Relaxed structures: P212121 BaGeO3(001) on Pbcn AlTaO4(001)

2 cells of BaGeO3(001) on 1 of AlTaO4(001), with [100] along [100]; the film is strained by −1.2% and −2.9% in the plane and +2.2% along its normal. The learned potential PET-MAD placed the film on the substrate, for up to three pairs of terminations. DFT then relaxed up to 6 Å on each side of the interface, with the rest of the substrate held and the rest of the film rigid, and the same atoms of each slab alone.

The interface (16 Al, 12 Ba, 12 Ge, 100 O and 16 Ta atoms), relaxed in r2SCAN+rVV10:
156
Lattice="4.4625 0 0 0 11.259 0 0 0 51.2" pbc="T T F"
O 1.744 3.396 6.891
O 0.492 9.025 6.892
O 1.119 0.545 7.03
O 1.109 6.174 7.031
Al 2.145 4.87 7.841
Al 0.086 10.501 7.84
Ta 2.061 1.855 7.908
Ta 0.169 7.485 7.908
O 3.493 0.641 8.518
O 3.2 6.27 8.518
O 3.365 3.549 8.683
O 3.328 9.179 8.68
O 1.209 4.95 9.425
O 1.023 10.581 9.423
O 1.022 2.076 9.453
O 1.209 7.707 9.454
Al 4.437 0.712 10.205
Al 2.254 6.342 10.206
Ta 4.416 3.757 10.255
Ta 2.278 9.386 10.253
O 3.459 2.095 11.013
O 3.236 7.724 11.012
O 3.277 5.021 11.064
O 3.417 10.649 11.063
O 1.04 0.651 11.781
O 1.25 3.51 11.814
O 1.191 6.28 11.783
O 0.983 9.14 11.815
Ta 2.231 1.894 12.614
Al 2.231 4.899 12.614
Ta 0 7.524 12.614
Al 0 10.529 12.614
O 3.424 0.643 13.439
O 3.242 3.522 13.414
O 3.27 6.272 13.439
O 3.452 9.151 13.414
O 1.01 2.108 14.189
O 1.193 4.987 14.165
O 1.221 7.738 14.189
O 1.039 10.616 14.165
Al 0 0.73 14.989
Ta 0 3.735 14.989
Al 2.231 6.36 14.989
Ta 2.231 9.365 14.989
O 3.452 2.108 15.789
O 3.27 4.987 15.813
O 3.242 7.738 15.789
O 3.424 10.616 15.813
O 1.039 0.643 16.539
O 1.193 6.272 16.539
O 1.221 3.522 16.563
O 1.01 9.151 16.563
Ta 2.231 1.894 17.363
Al 2.231 4.899 17.363
Ta 0 7.524 17.363
Al 0 10.529 17.363
O 3.424 0.643 18.187
O 3.242 3.522 18.163
O 3.27 6.272 18.187
O 3.452 9.151 18.163
O 1.01 2.108 18.938
O 1.193 4.987 18.913
O 1.221 7.738 18.938
O 1.039 10.616 18.913
Al 0 0.73 19.738
Ta 0 3.735 19.738
Al 2.231 6.36 19.738
Ta 2.231 9.365 19.738
O 3.471 2.123 20.53
O 3.223 7.752 20.529
O 3.268 4.973 20.565
O 3.425 10.604 20.567
O 1.049 0.63 21.295
O 1.233 3.521 21.329
O 1.181 6.26 21.294
O 0.998 9.152 21.329
Ta 2.211 1.901 22.101
Al 2.234 4.871 22.134
Ta 0.021 7.534 22.099
Al 4.459 10.504 22.139
O 3.45 0.666 22.867
O 3.245 6.292 22.856
O 3.284 3.52 22.977
O 3.408 9.151 22.974
O 1.14 2.098 23.723
O 1.204 4.986 23.728
O 1.091 7.727 23.723
O 1.026 10.616 23.729
Al 2.252 6.39 24.341
Al 4.446 0.758 24.355
Ta 4.406 3.757 24.6
Ta 2.291 9.381 24.602
O 3.258 5.092 25.187
O 3.429 10.722 25.194
O 3.885 2.086 25.447
O 2.835 7.714 25.421
O 0.94 4.14 26.489
O 1.293 9.768 26.477
Ba 3.125 0.549 27.45
Ba 3.358 6.157 27.469
Ge 0.9 8.921 27.93
Ge 0.708 3.269 27.966
O 1.145 7.233 28.135
O 0.972 1.589 28.181
O 3.411 3.455 28.349
O 3.606 9.139 28.309
O 1.204 4.054 29.524
O 1.357 9.675 29.505
Ge 2.958 4.024 29.997
Ge 3.103 9.657 29.973
O 3.353 0.064 30.28
O 3.299 5.682 30.274
Ba 1.03 1.283 30.915
Ba 1.035 6.915 30.899
O 3.225 2.929 31.297
O 3.331 8.551 31.272
O 1.141 0.051 33.234
O 1.141 5.681 33.234
Ba 3.447 3.979 33.725
Ba 3.447 9.608 33.725
O 1.158 2.78 34.429
O 1.158 8.41 34.429
Ge 1.44 1.095 34.564
Ge 1.44 6.725 34.564
O 3.222 0.995 34.89
O 3.222 6.624 34.89
O 0.992 0.55 36.224
O 0.992 6.18 36.224
Ge 3.671 0.45 36.551
Ge 3.671 6.08 36.551
O 3.39 4.395 36.686
O 3.39 10.025 36.686
Ba 1.217 3.197 37.389
Ba 1.217 8.826 37.389
O 3.372 1.494 37.882
O 3.372 7.123 37.882
O 1.088 4.299 39.776
O 1.088 9.929 39.776
Ba 3.236 0.364 40.274
Ba 3.236 5.993 40.274
O 1.058 1.556 41.052
Ge 0.78 3.258 41.109
O 1.058 7.185 41.052
Ge 0.78 8.888 41.109
O 3.465 3.393 41.4
O 3.465 9.023 41.4
O 1.237 3.833 42.751
O 1.237 9.463 42.751
Ge 3.031 3.878 43.104
Ge 3.031 9.508 43.104
O 3.301 5.567 43.255
O 3.301 11.196 43.255
Ba 1.013 1.189 43.863
Ba 1.013 6.819 43.863
O 3.304 2.681 44.283
O 3.304 8.311 44.283

The strained slab of P212121 BaGeO3(001) alone (12 Ba, 12 Ge and 36 O atoms), relaxed in r2SCAN+rVV10:
60
Lattice="4.4625 0 0 0 11.259 0 0 0 30.72" pbc="T T F"
O 1.059 4.487 6.618
O 1.059 10.118 6.618
Ba 3.234 0.38 7.069
Ba 3.234 6.009 7.068
O 1.055 1.619 7.688
O 1.055 7.248 7.683
Ge 0.787 3.311 7.819
Ge 0.788 8.94 7.818
O 3.456 3.367 8.173
O 3.457 8.996 8.173
O 1.221 3.815 9.515
O 1.22 9.442 9.514
Ge 2.998 3.947 9.813
Ge 2.998 9.575 9.813
O 3.275 0.019 9.865
O 3.275 5.649 9.864
Ba 0.991 1.212 10.647
Ba 0.991 6.841 10.647
O 3.303 2.901 11.144
O 3.303 8.53 11.144
O 1.134 0.073 13.037
O 1.134 5.703 13.037
Ba 3.439 4.002 13.529
Ba 3.439 9.631 13.529
O 1.15 2.803 14.232
O 1.15 8.432 14.232
Ge 1.432 1.118 14.368
Ge 1.432 6.747 14.368
O 3.215 1.017 14.694
O 3.215 6.646 14.694
O 0.984 0.573 16.028
O 0.984 6.202 16.028
Ge 3.663 0.473 16.355
Ge 3.663 6.102 16.355
O 3.382 4.418 16.49
O 3.382 10.047 16.49
Ba 1.209 3.219 17.193
Ba 1.209 8.849 17.193
O 3.365 1.516 17.685
O 3.365 7.146 17.685
O 1.08 4.322 19.579
O 1.08 9.951 19.579
Ba 3.229 0.386 20.077
Ba 3.229 6.016 20.077
O 1.05 1.578 20.855
Ge 0.772 3.281 20.913
O 1.05 7.208 20.855
Ge 0.772 8.91 20.913
O 3.457 3.416 21.204
O 3.457 9.045 21.204
O 1.229 3.856 22.554
O 1.229 9.485 22.554
Ge 3.023 3.901 22.907
Ge 3.023 9.53 22.907
O 3.293 5.589 23.058
O 3.293 11.219 23.058
Ba 1.005 1.212 23.666
Ba 1.005 6.841 23.666
O 3.296 2.704 24.087
O 3.296 8.333 24.087
